Relaxed structures from a DFT study of interstitial H near the interface of SiO2 on Si(110)

They can include metastable forms and reference structures, such as a clean host or a free molecule. Learned potentials proposed many of the starting structures, and made any amorphous part.

A periodic cell (H7O73Si152, charge -1), relaxed in HSE06:
232
Lattice="10.8886 0 0 0 11.5491 0 -0.1241 0.8352 31.0585" pbc="T T T"
H 9.574 5.265 0.122
Si 8.278 5.981 0.469
Si 1.494 4.098 0.596
Si 1.534 0.315 0.671
Si 7.938 2.169 0.666
Si 2.833 6.048 0.723
Si 1.406 7.896 0.738
Si 2.913 2.221 0.828
Si 6.818 7.875 0.798
Si 2.732 9.849 0.775
Si 8.043 9.883 0.804
Si 6.651 0.209 0.852
Si 6.794 4.198 0.878
Si 0.012 0.295 2.52
Si 9.521 2.211 2.464
Si -0.005 4.16 2.49
Si 9.437 6.051 2.603
Si 10.846 7.935 2.615
Si 9.533 9.905 2.624
Si 4.103 6.052 2.708
Si 5.474 7.966 2.727
Si 4.057 9.854 2.72
Si 5.368 0.252 2.782
Si 4.114 2.236 2.814
Si 5.468 4.156 2.783
Si 1.33 0.282 4.507
Si 8.193 2.21 4.469
Si 1.304 4.132 4.485
Si 1.318 7.976 4.547
Si 6.834 0.28 4.596
Si 2.664 2.22 4.625
Si 6.854 4.144 4.638
Si 2.672 6.052 4.56
Si 8.204 6.067 4.6
Si 6.833 7.977 4.623
Si 2.674 9.893 4.595
Si 8.187 9.905 4.568
Si 9.521 2.205 6.424
Si -0.019 4.136 6.441
Si -0.01 0.282 6.452
Si 5.437 0.286 6.492
Si 4.068 2.208 6.509
Si 5.436 4.129 6.506
Si 4.067 6.053 6.466
Si 9.521 6.061 6.52
Si -0.013 7.979 6.491
Si 5.427 7.985 6.503
Si 4.068 9.912 6.494
Si 9.525 9.906 6.493
Si 1.351 0.285 8.383
Si 6.789 0.285 8.408
Si 2.709 2.209 8.417
Si 8.15 2.209 8.352
Si 1.35 4.133 8.366
Si 6.788 4.133 8.42
Si 2.714 6.058 8.389
Si 8.143 6.062 8.415
Si 1.359 7.985 8.402
Si 6.782 7.984 8.426
Si 2.714 9.913 8.419
Si 8.145 9.908 8.401
Si -0.02 0.283 10.299
Si 5.426 0.285 10.325
Si 4.064 2.209 10.334
Si 9.511 2.21 10.272
Si -0.022 4.14 10.283
Si 5.424 4.134 10.332
Si 4.069 6.062 10.312
Si 9.51 6.067 10.316
Si -0.009 7.986 10.323
Si 4.067 9.91 10.346
Si 9.515 9.905 10.311
Si 5.427 7.988 10.35
Si 2.681 2.21 12.232
Si 8.143 2.209 12.188
Si 1.336 4.146 12.206
Si 6.791 4.139 12.24
Si 2.703 6.067 12.223
Si 8.149 6.068 12.227
Si 8.161 9.908 12.233
Si 1.333 11.826 12.229
Si 6.794 11.823 12.23
Si 1.342 7.991 12.257
Si 6.789 7.997 12.275
Si 2.703 9.913 12.269
Si 4.07 2.195 14.119
Si 9.524 2.206 14.079
Si -0.026 4.138 14.121
Si 5.408 4.127 14.144
Si 4.083 6.084 14.126
Si 9.503 6.075 14.134
Si 5.42 11.835 14.137
Si -0.018 7.99 14.187
Si 5.417 8.009 14.202
Si 4.039 9.918 14.217
Si 9.5 9.903 14.166
Si -0.023 11.829 14.152
Si 1.459 4.118 15.945
Si 8.211 2.214 16.001
Si 6.787 4.107 16.04
Si 2.709 6.08 16.015
Si 8.067 6.068 15.988
Si 8.075 9.92 16.044
Si 6.785 11.87 16.041
Si 2.77 2.178 16.055
Si 1.322 11.863 16.087
Si 1.296 7.983 16.151
Si 6.699 8.005 16.184
Si 2.663 9.915 16.161
Si 0.173 4.208 17.843
Si 9.494 5.947 17.802
Si 9.636 2.341 17.893
Si 4.025 5.994 17.947
Si 9.408 9.983 17.947
Si 4.121 2.199 17.991
Si 5.457 4.124 17.989
Si 10.665 7.977 17.992
Si -0.049 11.836 18.016
Si 5.456 11.816 17.979
Si 5.259 7.962 18.134
Si 3.978 10.004 18.141
O 8.576 2.761 19.085
O 8.595 5.511 19.122
H 3.225 2.206 19.184
O 0.992 4.352 19.281
O 3.094 5.938 19.298
O 8.533 10.126 19.342
O 6.421 11.727 19.308
O 6.369 4.143 19.369
O 0.854 11.634 19.378
O 3.126 10.329 19.528
O 6.046 7.697 19.572
Si 7.954 4.132 19.683
Si 1.897 5.345 20.192
Si 7.419 10.871 20.239
Si 0.278 7.943 20.27
Si 1.758 10.689 20.335
O 1.063 9.287 20.715
O 1.036 6.588 20.755
H 9.851 7.973 20.93
Si 6.085 8.208 21.098
O 6.637 9.725 21.067
O 8.301 4.074 21.232
O 8.062 11.91 21.293
O 2.483 4.54 21.447
O 1.919 11.477 21.723
O 4.619 8.238 21.796
O 6.984 7.221 22.027
O 3.036 2.121 22.326
O 4.926 3.963 22.334
Si 3.33 3.696 22.504
Si 8.719 4.591 22.683
O 9.183 6.151 22.693
Si 7.676 0.83 22.793
O 6.575 2.002 22.806
Si 2.045 0.997 22.926
O 9.943 3.721 23.242
Si 8.117 7.27 23.199
O 0.669 1.69 23.421
Si 6.062 3.421 23.366
Si 4.444 8.352 23.405
O 8.426 8.861 23.394
O 7.348 4.386 23.536
O 7.007 11.141 23.547
O 9.002 1.281 23.565
O 3.246 9.342 23.782
Si 10.179 2.295 23.977
O 2.92 4.051 24.035
O 4.052 6.891 23.996
O 5.847 8.884 24.025
Si 7.244 9.692 24.175
O 2.678 11.819 24.227
O 0.815 10.098 24.616
O 7.857 6.813 24.737
H 0.394 9.25 24.75
O 5.332 3.317 24.814
Si 2.408 10.315 24.769
Si 3.876 3.815 25.332
Si 3.538 6.717 25.529
O 10.09 2.541 25.578
O 1.932 6.95 25.635
O 7.629 9.916 25.723
Si 8.757 6.475 26.042
O 10.231 7.184 25.985
O 9.067 4.891 26.12
O 3.954 5.253 26.074
H 6.685 12.232 26.243
O 3.262 2.684 26.285
O 2.893 10.101 26.3
O 4.284 7.873 26.351
Si 9.456 3.456 26.761
Si 0.766 7.047 26.755
Si 6.805 10.87 26.764
O 5.355 10.23 26.959
Si 4.066 9.299 27.083
O 7.902 7.038 27.269
O 8.127 2.836 27.45
O 1.406 1.31 27.614
Si 2.673 2.297 27.732
O 0.855 5.786 27.723
O 1.027 8.323 27.693
O 10.499 3.596 27.989
O 7.534 10.886 28.198
O 9.908 12.039 28.397
O 2.198 3.66 28.458
O 9.729 9.447 28.51
O 3.785 1.533 28.621
Si 0.81 4.466 28.627
O 3.844 8.937 28.641
O 7.431 5.003 28.745
Si 7.24 6.597 28.675
O 5.668 7.002 28.718
Si 7.464 3.407 28.823
Si 0.583 12.126 28.795
O 5.934 2.915 28.908
Si 0.392 9.193 28.885
O 1.155 10.619 28.949
Si 8.962 10.815 28.904
Si 4.694 7.938 29.615
Si 4.811 2.111 29.73
O 8.002 7.306 29.881
O 8.311 2.934 30.127
O 0.735 1.327 30.22
O 0.604 4.818 30.181
O 0.5 8.525 30.345
O 3.643 7.008 30.42
O 8.84 10.895 30.501
O 5.524 0.941 30.579
O 5.566 8.825 30.633
O 3.969 3.065 30.723
H 3.541 10.656 30.682
H 5.664 5.052 30.837

A periodic cell (H13O146Si304, charge +1), relaxed in HSE06:
463
Lattice="10.8886 11.5491 0 -10.8886 11.5491 0 -0.1241 0.8352 31.0585" pbc="T T T"
Si 1.52 4.085 0.538
Si 1.546 15.635 0.533
Si -2.925 6.077 0.646
Si -9.371 11.86 0.632
Si 1.505 11.868 0.631
Si 7.939 13.733 0.647
Si 2.852 6.042 0.69
Si 1.429 7.896 0.687
Si -8.146 9.868 0.723
Si 2.71 9.867 0.737
Si -2.927 13.628 0.652
Si -2.741 17.342 0.658
Si 2.879 17.591 0.682
Si 1.46 19.448 0.67
Si -2.82 9.902 0.811
Si 8.113 10.008 0.812
Si -7.973 13.749 0.784
Si 2.923 13.742 0.782
Si -4.204 8.02 0.867
Si 6.498 8.334 0.914
Si -4.268 11.721 0.851
Si 6.619 11.801 0.859
Si -4.224 15.566 0.86
Si 6.67 15.689 0.864
H -3.717 18.458 1.209
Si 0.032 4.116 2.441
Si 0.027 0.303 2.505
Si -1.379 2.2 2.452
Si -1.372 6.035 2.459
Si 0.02 11.832 2.511
Si -1.37 13.734 2.462
Si 0.082 15.623 2.454
Si -1.273 17.561 2.503
Si -0.009 7.951 2.563
Si -1.347 9.9 2.625
Si 0.029 19.518 2.551
Si -1.326 21.456 2.637
Si 4.054 6.031 2.701
Si -6.889 9.88 2.713
Si 3.927 9.941 2.747
Si 4.075 17.591 2.706
Si -5.5 7.993 2.788
Si 5.272 8.042 2.841
Si -5.541 11.797 2.781
Si 5.341 11.811 2.792
Si -6.832 13.756 2.803
Si 4.056 13.768 2.807
Si -5.481 15.672 2.803
Si 5.407 15.675 2.8
Si 1.286 4.123 4.479
Si -2.696 6.041 4.467
Si 1.293 7.959 4.541
Si -9.588 11.829 4.517
Si 1.277 11.842 4.534
Si -2.698 13.736 4.465
Si 8.19 13.749 4.461
Si 1.31 15.666 4.5
Si -2.702 17.586 4.451
Si 1.309 19.512 4.545
Si 2.652 6.04 4.571
Si -4.056 7.967 4.609
Si 6.832 7.979 4.582
Si -8.246 9.897 4.594
Si -2.703 9.895 4.562
Si 2.599 9.91 4.634
Si 8.183 9.907 4.558
Si -4.066 11.813 4.586
Si 6.822 11.826 4.59
Si 2.647 13.745 4.639
Si -8.25 13.757 4.628
Si -4.042 15.662 4.609
Si 6.84 15.672 4.612
Si 2.663 17.591 4.564
Si -1.386 2.195 6.425
Si -0.038 4.126 6.43
Si -1.391 6.047 6.434
Si -1.393 13.748 6.434
Si -0.04 15.674 6.43
Si -1.39 17.602 6.424
Si -0.031 0.275 6.458
Si 4.063 6.041 6.463
Si -5.459 7.968 6.498
Si -0.035 7.964 6.48
Si 5.429 7.968 6.485
Si -6.827 9.896 6.479
Si -1.381 9.894 6.496
Si 4.06 9.898 6.485
Si -5.461 11.823 6.484
Si -0.045 11.828 6.474
Si 5.429 11.823 6.49
Si -6.826 13.749 6.497
Si 4.067 13.749 6.506
Si -5.454 15.67 6.494
Si 5.436 15.671 6.497
Si 4.064 17.591 6.465
Si -0.032 19.518 6.474
Si -1.377 21.446 6.491
Si 1.342 4.123 8.352
Si -2.756 6.049 8.361
Si 2.707 6.045 8.386
Si -4.116 7.971 8.424
Si 1.349 7.97 8.389
Si 6.774 7.973 8.415
Si -8.18 9.896 8.406
Si -2.756 9.893 8.402
Si 2.709 9.895 8.413
Si 8.135 9.895 8.398
Si -9.54 11.821 8.376
Si -4.113 11.82 8.405
Si 1.347 11.822 8.382
Si 6.779 11.822 8.408
Si -8.185 13.749 8.406
Si -2.757 13.748 8.36
Si 2.701 13.749 8.41
Si 8.138 13.747 8.354
Si -4.111 15.673 8.413
Si 1.339 15.674 8.355
Si 6.78 15.671 8.414
Si -2.757 17.599 8.354
Si 2.707 17.594 8.385
Si 1.349 19.519 8.388
Si -1.381 2.196 10.27
Si -0.026 4.126 10.273
Si 4.061 6.049 10.311
Si -1.383 6.053 10.274
Si -5.469 7.972 10.35
Si -0.015 7.971 10.313
Si 5.42 7.973 10.344
Si -6.829 9.894 10.339
Si -1.377 9.893 10.307
Si 4.06 9.896 10.343
Si -10.91 11.819 10.296
Si -5.473 11.819 10.323
Si -0.022 11.818 10.3
Si 5.417 11.821 10.324
Si -6.831 13.746 10.326
Si -1.382 13.744 10.273
Si 4.057 13.747 10.328
Si -5.473 15.672 10.327
Si -0.028 15.675 10.274
Si 5.417 15.671 10.328
Si -1.383 17.602 10.269
Si 4.061 17.597 10.312
Si -0.014 19.521 10.311
Si -1.376 21.442 10.304
Si 1.333 4.13 12.198
Si -2.742 6.053 12.197
Si 2.698 6.052 12.223
Si -2.729 9.893 12.23
Si 8.16 9.894 12.227
Si -9.556 11.811 12.228
Si -4.097 11.808 12.228
Si 1.332 11.812 12.231
Si 6.792 11.81 12.228
Si -8.21 13.744 12.227
Si -2.747 13.742 12.192
Si 2.678 13.744 12.229
Si 8.143 13.743 12.19
Si -4.098 15.674 12.231
Si 1.332 15.679 12.2
Si 6.79 15.674 12.233
Si -2.742 17.602 12.193
Si 2.698 17.6 12.223
Si 1.338 19.523 12.249
Si -4.1 7.981 12.271
Si 1.338 7.975 12.251
Si 6.789 7.982 12.266
Si -8.19 9.896 12.264
Si 2.699 9.897 12.268
Si -1.364 2.19 14.086
Si -0.026 4.123 14.116
Si -1.386 6.059 14.111
Si 4.085 6.068 14.123
Si -5.468 11.819 14.138
Si 5.42 11.819 14.139
Si -6.816 13.73 14.113
Si -1.365 13.738 14.088
Si 4.072 13.73 14.115
Si -5.478 15.661 14.138
Si -0.027 15.671 14.117
Si 5.41 15.66 14.14
Si -1.386 17.608 14.107
Si 4.085 17.616 14.124
Si -5.47 7.992 14.201
Si -0.019 7.973 14.182
Si 5.42 7.992 14.199
Si -6.848 9.9 14.212
Si -1.388 9.887 14.163
Si 4.041 9.9 14.214
Si -0.022 11.812 14.156
Si -0.019 19.522 14.18
Si -1.387 21.436 14.161
Si -0.022 23.362 14.153
Si 1.465 4.104 15.94
Si 1.465 15.653 15.942
Si -2.816 6.051 15.971
Si 2.718 6.066 16.018
Si -2.813 9.901 16.041
Si 8.077 9.901 16.039
Si -4.102 11.851 16.044
Si 6.788 11.851 16.044
Si -2.678 13.746 16.015
Si 8.212 13.747 16.012
Si -4.098 15.64 16.035
Si 6.79 15.639 16.036
Si -2.815 17.6 15.968
Si 2.717 17.614 16.019
Si 1.3 7.964 16.146
Si -9.559 11.846 16.088
Si 1.329 11.846 16.091
Si -8.114 13.712 16.051
Si 2.774 13.712 16.052
Si 1.3 19.513 16.145
Si -4.185 7.984 16.184
Si 6.705 7.984 16.183
Si -8.22 9.895 16.159
Si 2.668 9.895 16.162
Si 0.177 4.193 17.838
Si -1.386 5.936 17.787
Si 0.177 15.742 17.84
Si -1.385 17.485 17.784
Si -1.248 2.33 17.908
Si -1.472 9.965 17.942
Si -1.249 13.88 17.912
Si -1.47 21.514 17.94
Si 4.037 5.974 17.954
Si -0.214 7.961 17.99
Si -5.431 11.79 17.986
Si -0.046 11.822 18.022
Si 5.458 11.79 17.986
Si -6.761 13.726 17.989
Si 4.128 13.726 17.991
Si -5.425 15.651 17.988
Si 5.464 15.651 17.989
Si 4.036 17.522 17.955
Si -0.214 19.511 17.988
Si -0.045 23.371 18.02
Si -6.903 9.973 18.146
Si 3.986 9.973 18.148
Si -5.612 7.934 18.151
Si 5.279 7.934 18.152
O -2.296 5.507 19.099
O -2.282 14.311 19.124
O 8.603 14.307 19.117
O -2.298 17.059 19.095
H -7.665 13.737 19.176
H 3.225 13.736 19.178
O 0.997 4.337 19.274
O 3.106 5.913 19.304
O -2.349 10.101 19.336
O 8.54 10.102 19.333
O -4.464 11.695 19.315
O 6.423 11.692 19.316
O 0.997 15.887 19.277
O 3.107 17.459 19.307
O -10.03 11.613 19.379
O 0.858 11.612 19.381
O -4.509 15.671 19.365
O 6.38 15.67 19.366
O -7.765 10.295 19.526
O 3.126 10.298 19.528
O -4.814 7.67 19.585
O 6.077 7.668 19.587
Si -2.926 4.135 19.687
Si -2.927 15.688 19.687
Si 1.903 5.322 20.192
Si -3.456 10.844 20.24
Si 7.434 10.843 20.24
Si 1.903 16.872 20.196
Si 0.285 7.92 20.273
Si -9.128 10.666 20.336
Si 1.761 10.666 20.337
Si 0.284 19.47 20.272
O 1.06 9.268 20.727
O 1.056 20.819 20.727
O 1.047 6.567 20.759
O 1.047 18.118 20.759
H -1.033 7.937 20.93
H -1.035 19.484 20.929
Si -4.78 8.182 21.111
Si 6.111 8.182 21.113
O -4.218 9.696 21.085
O 6.677 9.694 21.087
O -2.591 4.128 21.242
O -2.595 15.691 21.243
O -2.807 11.886 21.289
O 8.081 11.887 21.288
O 2.483 4.505 21.445
O 2.48 16.058 21.453
O -8.952 11.46 21.721
O 1.934 11.46 21.723
O -6.257 8.225 21.786
O 4.631 8.23 21.784
O -3.91 7.205 22.086
O -3.915 18.755 22.096
O -5.953 15.509 22.34
O 4.932 15.512 22.344
O -7.819 13.645 22.358
O 3.067 13.646 22.353
Si -7.548 15.228 22.506
Si 3.338 15.229 22.511
Si -2.169 4.596 22.705
Si -2.171 16.149 22.708
O -1.709 6.154 22.79
Si -3.194 12.373 22.781
Si 7.694 12.377 22.777
O -4.283 13.555 22.779
O 6.602 13.557 22.777
O -1.713 17.707 22.806
Si -8.826 12.521 22.929
Si 2.061 12.524 22.928
O -0.94 3.71 23.235
O -0.943 15.26 23.234
Si -2.792 7.262 23.273
Si -2.798 18.814 23.285
O 0.69 1.679 23.415
Si -6.439 8.339 23.39
Si 4.445 8.344 23.386
O -2.472 8.854 23.443
O 0.69 13.232 23.418
Si -4.816 14.956 23.362
Si 6.072 14.957 23.363
O -2.477 20.405 23.451
O -3.537 4.379 23.565
O -3.876 11.154 23.556
O 7.01 11.158 23.555
O -1.869 12.815 23.562
O 9.019 12.816 23.559
O -3.539 15.929 23.568
O -7.675 9.287 23.76
O 3.209 9.29 23.758
Si -0.692 2.283 23.957
O 2.932 4.051 24.038
O 4.106 6.875 23.994
O -5.063 8.912 24.035
O 5.819 8.919 24.036
Si -0.694 13.834 23.958
O 2.93 15.59 24.046
O 4.107 18.419 23.998
Si -3.658 9.706 24.187
Si 7.225 9.712 24.186
O -8.219 11.776 24.237
O 2.669 11.78 24.236
H 0.409 20.726 24.533
H 0.392 9.19 24.566
O 0.792 10.056 24.631
O 0.796 21.594 24.631
Si 2.388 10.269 24.748
O -3.049 6.839 24.838
Si -8.497 10.265 24.75
O -5.55 14.819 24.809
O 5.34 14.817 24.812
O -3.055 18.397 24.855
Si -6.994 15.348 25.322
Si 3.895 15.342 25.33
Si 3.604 6.697 25.524
Si 3.605 18.243 25.529
O -0.774 2.529 25.566
O 2.003 6.955 25.643
O -0.778 14.087 25.567
O 2.001 18.497 25.642
O -3.285 9.928 25.742
O 7.592 9.934 25.744
O -0.596 7.144 25.934
O -0.599 18.698 25.948
O -1.821 4.875 26.133
O 4.005 5.232 26.076
Si -2.077 6.469 26.079
O -1.828 16.431 26.145
O 4.002 16.776 26.08
Si -2.078 18.024 26.091
O -8.003 10.029 26.282
O 2.887 10.031 26.278
H -4.21 12.258 26.274
H 6.656 12.263 26.272
O -7.629 14.24 26.295
O 3.265 14.232 26.306
O -6.526 7.835 26.371
O 4.367 7.836 26.367
Si -1.416 3.435 26.74
Si 0.812 7.033 26.727
Si -1.417 14.988 26.743
Si 0.816 18.579 26.73
Si -4.105 10.886 26.771
Si 6.775 10.894 26.771
O -5.561 10.261 26.971
O 5.327 10.257 26.997
Si -6.806 9.271 27.06
Si 4.08 9.269 27.055
O -2.755 7.026 27.434
O 8.15 14.345 27.435
O -2.744 14.357 27.438
O -2.753 18.576 27.458
O -9.48 12.845 27.604
O 1.393 12.844 27.602
O 0.901 5.765 27.696
O 1.022 8.303 27.689
Si -8.216 13.835 27.728
Si 2.665 13.824 27.732
O 0.898 17.31 27.699
O 1.026 19.848 27.694
O -0.387 3.585 27.984
O -0.392 15.136 27.99
O -3.385 10.874 28.217
O 7.509 10.886 28.212
O -1.004 12.017 28.372
O 9.898 12.022 28.365
O 2.195 3.628 28.502
O -1.188 9.42 28.519
O 2.191 15.168 28.508
O -1.184 20.971 28.517
Si 0.812 4.457 28.607
O -7.02 8.892 28.624
O 3.862 8.874 28.62
O 3.763 13.034 28.626
O -7.105 13.062 28.616
Si 0.813 16.003 28.612
O -3.51 4.948 28.733
Si -3.471 6.545 28.79
Si -10.316 12.113 28.768
Si 0.559 12.111 28.77
Si -3.394 14.894 28.816
Si 7.468 14.903 28.792
O -3.42 16.5 28.816
Si -3.477 18.093 28.803
O -4.978 7.133 28.873
Si 0.372 9.174 28.863
O 1.129 10.604 28.947
Si -1.947 10.8 28.89
Si 8.952 10.808 28.872
O -4.926 14.425 28.913
O 5.952 14.377 28.883
O -4.999 18.634 28.865
Si 0.38 20.724 28.862
O 1.135 22.153 28.942
Si -6.128 7.987 29.63
Si 4.749 7.96 29.611
Si -6.065 13.619 29.712
Si 4.818 13.598 29.705
O -2.598 6.977 30.099
O -2.547 14.418 30.126
O 8.313 14.471 30.12
O -2.659 18.599 30.148
O 0.57 4.845 30.16
O -10.196 12.862 30.2
O 0.685 12.869 30.198
O 0.568 16.397 30.165
O 0.493 8.5 30.325
O 0.488 20.052 30.326
O 3.761 18.541 30.43
O 3.773 7.002 30.463
O -2.056 10.876 30.495
O 8.837 10.881 30.481
O 5.568 8.96 30.599
H -7.327 10.711 30.643
O -5.357 12.442 30.56
O 5.535 12.433 30.573
O -5.379 8.978 30.66
H 3.568 10.69 30.687
O -6.872 14.583 30.729
O 4.019 14.564 30.724
H -5.259 16.579 30.765
H 5.586 16.57 30.793
